Relaxed structures: R-3m ScAlCO(01-12) on P63mc ZnO(10-10)

1 cell of ScAlCO(01-12) on 2 of ZnO(10-10), with [2-1-10] along [1-210]; the film is strained by +2.1% and −1.1% in the plane and −0.2% along its normal. The learned potential PET-MAD placed the film on the substrate, for up to three pairs of terminations. DFT then relaxed up to 6 Å on each side of the interface, with the rest of the substrate held and the rest of the film rigid, and the same atoms of each slab alone.

The interface (16 Al, 16 C, 48 O, 16 Sc and 32 Zn atoms), relaxed in r2SCAN+rVV10:
128
Lattice="3.232 0 0 0 10.4037 0 0 0 57.6" pbc="T T F"
O 1.613 3.217 7.239
O 1.613 8.418 7.239
Zn 1.609 5.027 7.563
Zn 1.609 10.229 7.563
Zn 3.229 2.608 8.041
Zn 3.229 7.809 8.041
O 3.225 0.644 8.168
O 3.225 5.846 8.168
O 3.231 3.235 9.997
O 3.231 8.436 9.997
Zn 3.231 5.194 10.07
Zn 3.231 10.396 10.07
O 1.615 0.644 10.946
Zn 1.615 2.624 10.915
O 1.615 5.846 10.946
Zn 1.615 7.826 10.915
Zn 1.616 0.002 12.8
O 1.616 3.228 12.8
Zn 1.616 5.204 12.8
O 1.616 8.43 12.8
O 0 0.627 13.733
Zn 0 2.603 13.733
O 0 5.829 13.733
Zn 0 7.805 13.733
Zn 0 0.002 15.6
O 0 3.228 15.6
Zn 0 5.204 15.6
O 0 8.43 15.6
O 1.616 0.627 16.532
Zn 1.616 2.603 16.532
O 1.616 5.829 16.532
Zn 1.616 7.805 16.532
Zn 1.616 0.002 18.399
O 1.616 3.228 18.399
Zn 1.616 5.204 18.399
O 1.616 8.43 18.399
O 0 0.627 19.331
Zn 0 2.603 19.331
O 0 5.829 19.331
Zn 0 7.805 19.331
Zn 0 0.002 21.198
O 0 3.228 21.198
Zn 0 5.204 21.198
O 0 8.43 21.198
O 1.616 0.627 22.131
Zn 1.616 2.603 22.131
O 1.616 5.829 22.131
Zn 1.616 7.805 22.131
Zn 1.618 10.375 23.93
O 1.622 3.22 24.009
Zn 1.621 5.191 24.04
O 1.619 8.386 24.011
O 0.001 0.643 24.788
Zn 0.006 2.65 24.947
Zn 0.002 7.688 24.902
O 0.005 5.715 25.053
Zn 0.003 9.896 26.337
O 0.017 2.798 26.916
O 0.009 8.049 26.853
Zn 0.013 5.985 27.049
Zn 1.634 1.682 27.306
O 1.617 10.213 27.328
O 1.628 6.276 28.071
Zn 1.63 8.319 28.301
Al 0.019 2.899 28.804
O 0.017 4.532 29.266
C 1.635 1.917 29.358
Sc 0.022 0.242 29.865
Sc 1.634 5.527 29.921
C 1.636 8.994 30.364
O 0.019 6.339 31.127
Al 1.636 2.26 31.307
Al 0.02 8.133 31.255
O 1.635 4.046 31.697
C 0.02 1.278 31.998
Sc 0.02 4.942 32.665
Sc 1.636 10.106 32.664
C 0.02 8.518 33.277
O 1.636 5.767 33.825
Al 0.02 1.708 33.991
Al 1.636 7.583 34.071
O 0.02 3.539 34.298
C 1.636 0.803 34.773
Sc 1.636 4.369 35.418
Sc 0.02 9.57 35.419
C 1.636 7.932 36.065
O 0.021 5.197 36.537
Al 1.636 1.156 36.757
Al 0.02 7.046 36.858
O 1.636 3.005 37.074
C 0.02 0.268 37.55
Sc 0.02 3.834 38.194
Sc 1.636 9.035 38.196
C 0.02 7.397 38.842
O 1.637 4.662 39.313
Al 0.02 0.621 39.534
Al 1.636 6.511 39.634
O 0.02 2.47 39.851
C 1.636 10.137 40.327
Sc 1.636 3.299 40.971
Sc 0.02 8.5 40.973
C 1.636 6.862 41.618
O 0.021 4.128 42.09
Al 1.636 0.086 42.311
Al 0.02 5.976 42.411
O 1.636 1.935 42.628
C 0.02 9.602 43.103
Sc 0.02 2.764 43.748
Sc 1.636 7.965 43.749
C 0.02 6.327 44.395
O 1.637 3.593 44.867
Al 0.02 9.955 45.087
Al 1.636 5.441 45.188
O 0.02 1.388 45.389
C 1.636 9.084 45.879
Sc 1.635 2.166 46.485
Sc 0.02 7.465 46.512
C 1.635 5.804 47.181
O 0.019 3.054 47.601
Al 0.02 4.917 47.912
Al 1.634 9.397 47.913
O 1.635 0.846 48.187
C 0.019 8.43 48.639
Sc 0.016 1.807 49.247
Sc 1.635 6.99 49.281
C 0.016 5.225 49.938
O 1.633 2.549 50.287
Al 1.633 4.332 50.387

The strained slab of R-3m ScAlCO(01-12) alone (16 Al, 16 C, 16 O and 16 Sc atoms), relaxed in r2SCAN+rVV10:
64
Lattice="3.232 0 0 0 10.4037 0 0 0 35.84" pbc="T T F"
Al 0.023 2.783 7.13
O 0.023 4.57 7.23
C 1.639 1.871 7.561
Sc 0.024 0.107 8.227
Sc 1.639 5.315 8.258
C 1.64 9.065 8.863
O 0.024 6.25 9.336
Al 1.64 2.184 9.583
Al 0.024 8.092 9.596
O 1.64 4.047 9.9
C 0.024 1.288 10.32
Sc 0.024 4.928 11.01
Sc 1.64 10.037 10.984
C 0.024 8.43 11.627
O 1.64 5.712 12.116
Al 0.024 1.665 12.312
Al 1.64 7.546 12.424
O 0.025 3.506 12.632
C 1.64 0.77 13.108
Sc 1.641 4.336 13.752
Sc 0.025 9.537 13.754
C 1.64 7.899 14.399
O 0.025 5.164 14.871
Al 1.64 1.123 15.092
Al 0.025 7.013 15.192
O 1.641 2.971 15.409
C 0.024 0.235 15.885
Sc 0.025 3.801 16.529
Sc 1.641 9.002 16.53
C 0.024 7.364 17.176
O 1.641 4.63 17.648
Al 0.024 0.588 17.869
Al 1.641 6.478 17.969
O 0.025 2.437 18.186
C 1.64 10.104 18.661
Sc 1.641 3.266 19.305
Sc 0.025 8.467 19.307
C 1.64 6.829 19.953
O 0.025 4.095 20.425
Al 1.64 0.053 20.645
Al 0.025 5.943 20.745
O 1.641 1.902 20.962
C 0.024 9.569 21.438
Sc 0.025 2.731 22.082
Sc 1.641 7.932 22.084
C 0.024 6.294 22.73
O 1.641 3.56 23.201
Al 0.024 9.922 23.422
Al 1.641 5.408 23.522
O 0.025 1.355 23.723
C 1.641 9.051 24.213
Sc 1.639 2.133 24.82
Sc 0.024 7.432 24.847
C 1.64 5.771 25.515
O 0.024 3.022 25.936
Al 0.024 4.884 26.247
Al 1.638 9.364 26.247
O 1.639 0.813 26.522
C 0.023 8.396 26.974
Sc 0.021 1.774 27.582
Sc 1.64 6.957 27.615
C 0.02 5.192 28.273
O 1.637 2.516 28.621
Al 1.637 4.299 28.721
